Relaxed structures from a DFT study of the etch step (*Si)2(*SiF)GeF + HF(g) → (*Si)(*SiF)GeF2 + *SiH (HF breaking the Ge-Si back bond; Ge in place of the reacting Si atom) on Si(100)-(2×1), with one F on each dimer atom

They can include metastable forms and reference structures, such as a clean host or a free molecule. Learned potentials proposed many of the starting structures, and made any amorphous part.

A slab (F8GeH16Si55), relaxed in r2SCAN+rVV10 with the first 32 atoms held:
80
Lattice="10.8715 0 0 0 10.8715 0 0 0 27.5" pbc="T T F"
H 0.806 0.806 6.004
H 6.24 0.804 6
H 1.912 1.912 6.004
H 7.35 1.914 6
H 3.523 3.523 6.004
H 8.957 3.522 6
H 4.63 4.63 6.004
H 10.068 4.632 6
H 0.804 6.24 6
H 6.241 6.241 6.004
H 1.914 7.35 6
H 7.348 7.348 6.004
H 3.522 8.957 6
H 8.959 8.959 6.004
H 4.632 10.068 6
H 10.066 10.066 6.004
Si 0 0 6.927
Si 5.436 0 6.927
Si 2.718 2.718 6.927
Si 8.154 2.718 6.927
Si 0 5.436 6.927
Si 5.436 5.436 6.927
Si 2.718 8.154 6.927
Si 8.154 8.154 6.927
Si 4.077 1.359 8.286
Si 9.513 1.359 8.286
Si 1.359 4.077 8.286
Si 6.795 4.077 8.286
Si 4.077 6.795 8.286
Si 9.513 6.795 8.286
Si 1.359 9.513 8.286
Si 6.795 9.513 8.286
Si 8.133 0.021 9.644
Si 5.453 2.701 9.646
Si 10.854 2.737 9.643
Si 8.174 5.416 9.64
Si 2.698 5.455 9.644
Si 0.02 8.133 9.644
Si 5.417 8.172 9.643
Si 2.738 10.852 9.64
Si 1.36 1.356 10.93
Si 4.074 4.079 10.938
Si 6.798 6.793 10.929
Si 9.513 9.512 10.93
Si 6.793 1.361 11.069
Si 9.512 4.077 11.064
Si 1.36 6.794 11.071
Si 4.077 9.513 11.064
Si 0 -0.001 12.257
Si 2.712 2.716 12.262
Si 5.438 5.441 12.262
Si 8.154 8.154 12.257
Si 8.155 2.72 12.458
Si 10.864 5.437 12.459
Si 2.716 8.161 12.458
Si 5.433 10.87 12.458
Si 9.564 1.3 13.724
Si 4.017 1.407 13.73
Si 1.379 3.999 13.722
Si 6.747 4.137 13.73
Si 4.154 6.774 13.722
Si 9.455 6.853 13.73
Si 6.853 9.461 13.724
Si 1.301 9.569 13.73
Si 2.211 0.5 14.939
Si 0.488 2.203 14.941
Si 4.975 3.178 14.943
Ge 3.235 4.919 14.925
Si 7.653 5.943 14.939
Si 5.95 7.666 14.941
Si 10.367 8.658 14.934
Si 8.655 10.37 14.928
F 2.604 0.109 16.44
F 0.093 2.591 16.442
F 5.376 2.777 16.437
F 8.044 5.55 16.44
F 5.561 8.061 16.441
F 10.751 8.274 16.439
F 8.262 10.763 16.43
F 2.794 5.36 16.555

A slab (F9GeH17Si55), relaxed in r2SCAN+rVV10 with the first 32 atoms held:
82
Lattice="10.8715 0 0 0 10.8715 0 0 0 27.5" pbc="T T F"
H 0.806 0.806 6.004
H 6.24 0.804 6
H 1.912 1.912 6.004
H 7.35 1.914 6
H 3.523 3.523 6.004
H 8.957 3.522 6
H 4.63 4.63 6.004
H 10.068 4.632 6
H 0.804 6.24 6
H 6.241 6.241 6.004
H 1.914 7.35 6
H 7.348 7.348 6.004
H 3.522 8.957 6
H 8.959 8.959 6.004
H 4.632 10.068 6
H 10.066 10.066 6.004
Si 0 0 6.927
Si 5.436 0 6.927
Si 2.718 2.718 6.927
Si 8.154 2.718 6.927
Si 0 5.436 6.927
Si 5.436 5.436 6.927
Si 2.718 8.154 6.927
Si 8.154 8.154 6.927
Si 4.077 1.359 8.286
Si 9.513 1.359 8.286
Si 1.359 4.077 8.286
Si 6.795 4.077 8.286
Si 4.077 6.795 8.286
Si 9.513 6.795 8.286
Si 1.359 9.513 8.286
Si 6.795 9.513 8.286
Si 8.135 0.019 9.645
Si 5.453 2.699 9.644
Si 10.854 2.735 9.644
Si 8.176 5.416 9.637
Si 2.698 5.456 9.643
Si 0.019 8.135 9.644
Si 5.415 8.173 9.643
Si 2.736 10.854 9.64
Si 1.358 1.353 10.935
Si 4.076 4.079 10.935
Si 6.803 6.795 10.923
Si 9.516 9.516 10.935
Si 6.791 1.358 11.069
Si 9.511 4.076 11.063
Si 1.362 6.798 11.069
Si 4.071 9.514 11.065
Si 2.715 2.717 12.262
Si 5.444 5.441 12.25
Si 8.152 8.156 12.257
Si 0.009 10.863 12.272
Si 8.154 2.717 12.457
Si 10.862 5.443 12.453
Si 2.709 8.166 12.464
Si 5.429 10.869 12.459
Si 9.561 1.298 13.724
Si 4.011 1.403 13.735
Si 1.368 3.996 13.717
Si 6.746 4.135 13.724
Si 4.163 6.781 13.702
Si 9.455 6.855 13.726
Si 6.846 9.459 13.727
Si 1.299 9.559 13.761
Si 0.484 2.199 14.942
Si 4.978 3.173 14.943
Ge 3.244 4.918 14.873
Si 7.656 5.939 14.931
Si 5.952 7.655 14.942
Si 8.647 10.37 14.928
Si 2.208 0.498 14.956
Si 10.353 8.655 14.95
F 2.616 7.975 15.985
F 0.094 2.605 16.441
F 5.367 2.796 16.445
F 8.049 5.542 16.432
H 2.626 7.133 16.415
F 8.249 10.771 16.427
F 2.603 0.161 16.467
F 2.794 5.49 16.512
F 5.585 8.02 16.455
F 10.661 8.258 16.468

A slab (F9GeH17Si55), relaxed in r2SCAN+rVV10 with the first 32 atoms held:
82
Lattice="10.8715 0 0 0 10.8715 0 0 0 27.5" pbc="T T F"
H 0.806 0.806 6.004
H 6.24 0.804 6
H 1.912 1.912 6.004
H 7.35 1.914 6
H 3.523 3.523 6.004
H 8.957 3.522 6
H 4.63 4.63 6.004
H 10.068 4.632 6
H 0.804 6.24 6
H 6.241 6.241 6.004
H 1.914 7.35 6
H 7.348 7.348 6.004
H 3.522 8.957 6
H 8.959 8.959 6.004
H 4.632 10.068 6
H 10.066 10.066 6.004
Si 0 0 6.927
Si 5.436 0 6.927
Si 2.718 2.718 6.927
Si 8.154 2.718 6.927
Si 0 5.436 6.927
Si 5.436 5.436 6.927
Si 2.718 8.154 6.927
Si 8.154 8.154 6.927
Si 4.077 1.359 8.286
Si 9.513 1.359 8.286
Si 1.359 4.077 8.286
Si 6.795 4.077 8.286
Si 4.077 6.795 8.286
Si 9.513 6.795 8.286
Si 1.359 9.513 8.286
Si 6.795 9.513 8.286
Si 8.133 0.023 9.644
Si 5.452 2.703 9.647
Si 10.851 2.738 9.641
Si 8.174 5.415 9.639
Si 2.7 5.455 9.646
Si 0.022 8.133 9.643
Si 5.418 8.168 9.641
Si 2.738 10.851 9.64
Si 1.357 1.357 10.926
Si 4.078 4.083 10.945
Si 6.799 6.792 10.929
Si 9.515 9.514 10.925
Si 6.794 1.365 11.072
Si 9.508 4.076 11.065
Si 1.361 6.792 11.073
Si 4.077 9.509 11.06
Si 8.157 8.156 12.248
Si 0 0 12.256
Si 2.707 2.717 12.258
Si 5.449 5.439 12.273
Si 5.435 10.864 12.448
Si 8.152 2.727 12.469
Si 10.856 5.441 12.458
Si 2.72 8.156 12.461
Si 9.56 1.295 13.724
Si 4.014 1.398 13.711
Si 1.357 3.99 13.721
Si 4.165 6.775 13.73
Si 9.444 6.854 13.726
Si 6.851 9.453 13.712
Si 1.301 9.566 13.726
Si 6.754 4.145 13.76
Si 2.215 0.495 14.932
Si 0.485 2.188 14.943
Si 4.978 3.151 14.937
Ge 3.241 4.889 14.876
Si 10.365 8.655 14.926
Si 8.648 10.363 14.922
Si 7.657 5.957 14.975
Si 5.95 7.681 14.968
F 2.613 0.105 16.433
F 0.102 2.58 16.446
F 5.325 2.683 16.422
F 8.144 5.565 16.444
F 5.532 8.214 16.415
F 10.756 8.268 16.429
F 8.255 10.754 16.424
F 2.877 5.334 16.572
F 5.376 5.493 16.983
H 4.448 5.521 17.149

A slab (F9GeH17Si55), relaxed in r2SCAN+rVV10 with the first 32 atoms held:
82
Lattice="10.8715 0 0 0 10.8715 0 0 0 27.5" pbc="T T F"
H 0.806 0.806 6.004
H 6.24 0.804 6
H 1.912 1.912 6.004
H 7.35 1.914 6
H 3.523 3.523 6.004
H 8.957 3.522 6
H 4.63 4.63 6.004
H 10.068 4.632 6
H 0.804 6.24 6
H 6.241 6.241 6.004
H 1.914 7.35 6
H 7.348 7.348 6.004
H 3.522 8.957 6
H 8.959 8.959 6.004
H 4.632 10.068 6
H 10.066 10.066 6.004
Si 0 0 6.927
Si 5.436 0 6.927
Si 2.718 2.718 6.927
Si 8.154 2.718 6.927
Si 0 5.436 6.927
Si 5.436 5.436 6.927
Si 2.718 8.154 6.927
Si 8.154 8.154 6.927
Si 4.077 1.359 8.286
Si 9.513 1.359 8.286
Si 1.359 4.077 8.286
Si 6.795 4.077 8.286
Si 4.077 6.795 8.286
Si 9.513 6.795 8.286
Si 1.359 9.513 8.286
Si 6.795 9.513 8.286
Si 8.134 0.019 9.645
Si 5.455 2.7 9.644
Si 10.852 2.738 9.643
Si 8.172 5.417 9.64
Si 2.698 5.455 9.644
Si 0.019 8.135 9.644
Si 5.418 8.171 9.644
Si 2.738 10.849 9.637
Si 1.358 1.351 10.923
Si 4.075 4.078 10.934
Si 6.8 6.796 10.935
Si 9.51 9.509 10.935
Si 6.795 1.362 11.069
Si 9.512 4.083 11.065
Si 1.356 6.791 11.07
Si 4.077 9.514 11.064
Si 2.712 2.709 12.249
Si 10.869 0.002 12.257
Si 5.436 5.439 12.262
Si 8.163 8.145 12.271
Si 8.156 2.724 12.459
Si 10.859 5.444 12.464
Si 2.71 8.162 12.454
Si 5.436 10.87 12.456
Si 9.565 1.307 13.727
Si 4.018 1.407 13.723
Si 1.373 3.99 13.701
Si 6.75 4.143 13.734
Si 4.157 6.785 13.718
Si 6.856 9.464 13.723
Si 1.298 9.57 13.727
Si 9.465 6.854 13.761
Si 2.214 0.497 14.931
Si 0.497 2.202 14.941
Si 4.981 3.174 14.942
Ge 3.235 4.907 14.874
Si 5.954 7.669 14.942
Si 10.368 8.672 14.95
Si 8.653 10.378 14.928
Si 7.655 5.945 14.956
F 0.183 5.54 15.982
F 2.611 0.107 16.432
F 5.36 2.784 16.444
H 1.022 5.526 16.417
F 5.55 8.061 16.441
F 8.254 10.774 16.428
F 0.132 2.57 16.454
F 2.665 5.353 16.515
F 7.994 5.549 16.466
F 10.763 8.367 16.469

A slab (F9GeH17Si55), relaxed in r2SCAN+rVV10 with the first 32 atoms held:
82
Lattice="10.8715 0 0 0 10.8715 0 0 0 27.5" pbc="T T F"
H 0.806 0.806 6.004
H 6.24 0.804 6
H 1.912 1.912 6.004
H 7.35 1.914 6
H 3.523 3.523 6.004
H 8.957 3.522 6
H 4.63 4.63 6.004
H 10.068 4.632 6
H 0.804 6.24 6
H 6.241 6.241 6.004
H 1.914 7.35 6
H 7.348 7.348 6.004
H 3.522 8.957 6
H 8.959 8.959 6.004
H 4.632 10.068 6
H 10.066 10.066 6.004
Si 0 0 6.927
Si 5.436 0 6.927
Si 2.718 2.718 6.927
Si 8.154 2.718 6.927
Si 0 5.436 6.927
Si 5.436 5.436 6.927
Si 2.718 8.154 6.927
Si 8.154 8.154 6.927
Si 4.077 1.359 8.286
Si 9.513 1.359 8.286
Si 1.359 4.077 8.286
Si 6.795 4.077 8.286
Si 4.077 6.795 8.286
Si 9.513 6.795 8.286
Si 1.359 9.513 8.286
Si 6.795 9.513 8.286
Si 8.13 0.021 9.644
Si 5.451 2.702 9.647
Si 10.857 2.736 9.641
Si 8.174 5.416 9.64
Si 2.699 5.453 9.646
Si 0.021 8.132 9.643
Si 5.416 8.174 9.642
Si 2.739 10.852 9.639
Si 1.363 1.355 10.93
Si 4.071 4.076 10.944
Si 6.797 6.796 10.926
Si 9.511 9.51 10.925
Si 6.788 1.36 11.072
Si 9.516 4.077 11.06
Si 1.361 6.793 11.072
Si 4.078 9.517 11.065
Si 10.869 10.869 12.248
Si 2.716 2.705 12.273
Si 5.436 5.447 12.259
Si 8.155 8.153 12.256
Si 8.161 2.719 12.448
Si 5.426 0.002 12.469
Si 10.869 5.433 12.46
Si 2.713 8.169 12.457
Si 9.571 1.301 13.713
Si 1.378 3.989 13.73
Si 6.755 4.138 13.711
Si 4.162 6.795 13.722
Si 9.459 6.852 13.726
Si 6.859 9.465 13.723
Si 1.299 9.58 13.725
Si 4.01 1.4 13.76
Si 5.002 3.176 14.939
Ge 3.264 4.912 14.88
Si 7.658 5.938 14.931
Si 5.965 7.668 14.942
Si 10.37 8.659 14.925
Si 8.662 10.375 14.922
Si 2.196 0.496 14.974
Si 0.473 2.203 14.966
F 2.588 0.007 16.442
F 10.818 2.623 16.416
F 5.468 2.835 16.426
F 8.045 5.541 16.433
F 5.575 8.053 16.445
F 10.758 8.27 16.429
F 8.271 10.767 16.424
F 2.824 5.28 16.574
F 2.676 2.768 16.99
H 2.637 3.691 17.169

A slab (F9GeH17Si55), relaxed in r2SCAN+rVV10 with the first 32 atoms held:
82
Lattice="10.8715 0 0 0 10.8715 0 0 0 27.5" pbc="T T F"
H 0.806 0.806 6.004
H 6.24 0.804 6
H 1.912 1.912 6.004
H 7.35 1.914 6
H 3.523 3.523 6.004
H 8.958 3.522 6
H 4.63 4.63 6.004
H 10.068 4.632 6
H 0.804 6.24 6
H 6.241 6.241 6.004
H 7.348 7.348 6.004
H 1.914 7.35 6
H 3.522 8.958 6
H 8.959 8.959 6.004
H 4.632 10.068 6
H 10.066 10.066 6.004
Si 0 0 6.927
Si 5.436 0 6.927
Si 2.718 2.718 6.927
Si 8.154 2.718 6.927
Si 0 5.436 6.927
Si 5.436 5.436 6.927
Si 2.718 8.154 6.927
Si 8.154 8.154 6.927
Si 4.077 1.359 8.286
Si 9.513 1.359 8.286
Si 1.359 4.077 8.286
Si 6.795 4.077 8.286
Si 4.077 6.795 8.286
Si 9.513 6.795 8.286
Si 1.359 9.513 8.286
Si 6.795 9.513 8.286
Si 2.728 0.004 9.629
Si 8.13 0.021 9.643
Si 5.445 2.702 9.647
Si 10.859 2.738 9.649
Si 2.696 5.452 9.646
Si 0.021 8.123 9.642
Si 5.424 8.166 9.635
Si 8.186 5.412 9.652
Si 4.053 4.064 10.947
Si 6.793 6.781 10.934
Si 9.507 9.499 10.917
Si 1.363 1.369 10.951
Si 4.085 9.544 11.011
Si 6.789 1.368 11.066
Si 9.544 4.084 11.091
Si 1.366 6.79 11.078
Si 10.857 10.863 12.237
Si 2.718 2.712 12.319
Si 5.41 5.43 12.256
Si 8.158 8.137 12.255
Si 8.15 2.73 12.45
Si 2.718 8.227 12.384
Si 5.434 10.856 12.442
Si 0.038 5.434 12.524
Si 4.169 6.878 13.623
Si 4.015 1.348 13.749
Si 9.523 1.264 13.689
Si 6.74 4.155 13.718
Si 9.453 6.846 13.746
Si 6.851 9.445 13.711
Si 1.292 9.57 13.703
Si 1.375 3.935 13.832
H 3.219 6.061 14.417
Si 7.637 5.952 14.949
Si 5.934 7.679 14.944
Si 10.368 8.659 14.923
Si 8.639 10.354 14.916
Si 2.18 0.465 14.97
Si 0.406 2.119 14.961
Si 5.144 2.999 14.986
Ge 3.083 4.156 15.569
F 5.798 2.423 16.325
F 10.723 2.499 16.409
F 8.012 5.547 16.45
F 5.524 8.083 16.432
F 10.767 8.287 16.426
F 2.574 10.844 16.435
F 8.251 10.753 16.415
F 2.541 2.878 16.664
F 3.098 5.489 16.672
